Relaxed structures: Si0.46875Ge0.53125/Ge on Si0.6875Ge0.3125(001)

Each layer is strained to the substrate's lattice, and an alloy is one quasirandom cell.

A superlattice of the two layers (Ge76Si20), relaxed in r2SCAN:
96
Lattice="7.7782 0 0 0 7.7782 0 0 0 33.9969" pbc="T T T"
Ge 3.919 0.003 0.703
Ge 7.746 0.004 0.723
Ge 0.02 3.887 0.724
Ge 3.869 3.888 0.703
Si 5.825 0.024 2.132
Si 1.952 3.891 2.109
Ge 5.825 3.866 2.141
Ge 1.951 7.775 2.116
Si 5.808 1.915 3.515
Ge 1.971 1.976 3.513
Ge 1.972 5.801 3.525
Ge 5.807 5.866 3.526
Si 3.913 1.943 4.899
Ge 7.752 1.943 4.907
Ge 0 5.833 4.948
Si 3.89 5.833 4.937
Si 3.922 3.876 6.25
Si 0.025 0.013 6.307
Si 3.865 0.011 6.25
Si 7.747 3.875 6.307
Si 1.961 0.031 7.635
Ge 5.819 0.026 7.64
Ge 1.96 3.858 7.634
Si 5.818 3.861 7.64
Si 1.974 1.917 9.026
Si 5.805 1.972 9.026
Ge 5.803 5.802 9.027
Ge 1.975 5.865 9.028
Ge 0 1.945 10.383
Si 3.889 1.945 10.382
Si 3.893 5.834 10.432
Ge 7.774 5.834 10.438
Ge 3.925 0.013 11.79
Ge 3.861 3.877 11.79
Ge 7.741 0.016 11.854
Ge 0.028 3.875 11.854
Ge 1.963 0.006 13.217
Si 5.812 0.032 13.248
Si 1.965 3.881 13.226
Ge 5.814 3.858 13.241
Si 5.796 1.922 14.634
Ge 1.982 1.969 14.634
Ge 1.982 5.807 14.623
Ge 5.797 5.86 14.623
Si 3.914 1.943 16.028
Ge 7.751 1.944 16.009
Ge 0 5.833 16.027
Si 3.89 5.833 16.043
Ge 3.888 0.002 17.42
Ge 3.9 3.885 17.42
Ge 0.002 0.005 17.458
Ge 7.768 3.883 17.458
Ge 1.954 0.005 18.883
Ge 5.825 0 18.882
Ge 1.954 3.883 18.874
Ge 5.825 3.889 18.891
Ge 1.949 1.946 20.321
Ge 5.829 1.943 20.322
Ge 1.949 5.832 20.312
Ge 5.83 5.835 20.322
Ge 0 1.944 21.755
Ge 3.889 1.944 21.763
Ge 0.002 5.834 21.753
Ge 3.888 5.833 21.76
Ge 0.001 -0.001 23.194
Ge 3.888 -0.001 23.198
Ge 0 3.889 23.194
Ge 3.889 3.89 23.198
Ge 1.944 0 24.635
Ge 5.834 0 24.634
Ge 1.944 3.889 24.635
Ge 5.834 3.89 24.634
Ge 1.944 1.944 26.074
Ge 5.834 1.945 26.074
Ge 1.944 5.834 26.074
Ge 5.834 5.833 26.074
Ge 0.001 1.945 27.512
Ge 3.888 1.945 27.513
Ge 0 5.834 27.511
Ge 3.889 5.834 27.513
Ge 7.777 0 28.95
Ge 0.002 3.89 28.95
Ge 3.89 0 28.952
Ge 3.887 3.89 28.952
Ge 5.835 0 30.392
Ge 1.942 3.892 30.395
Ge 5.835 3.89 30.383
Ge 1.942 7.777 30.386
Ge 1.94 1.939 31.825
Ge 5.838 1.951 31.823
Ge 1.939 5.84 31.835
Ge 5.838 5.828 31.824
Ge 3.889 1.945 33.255
Ge 7.777 1.945 33.271
Ge 3.895 5.834 33.262
Ge 7.772 5.834 33.278
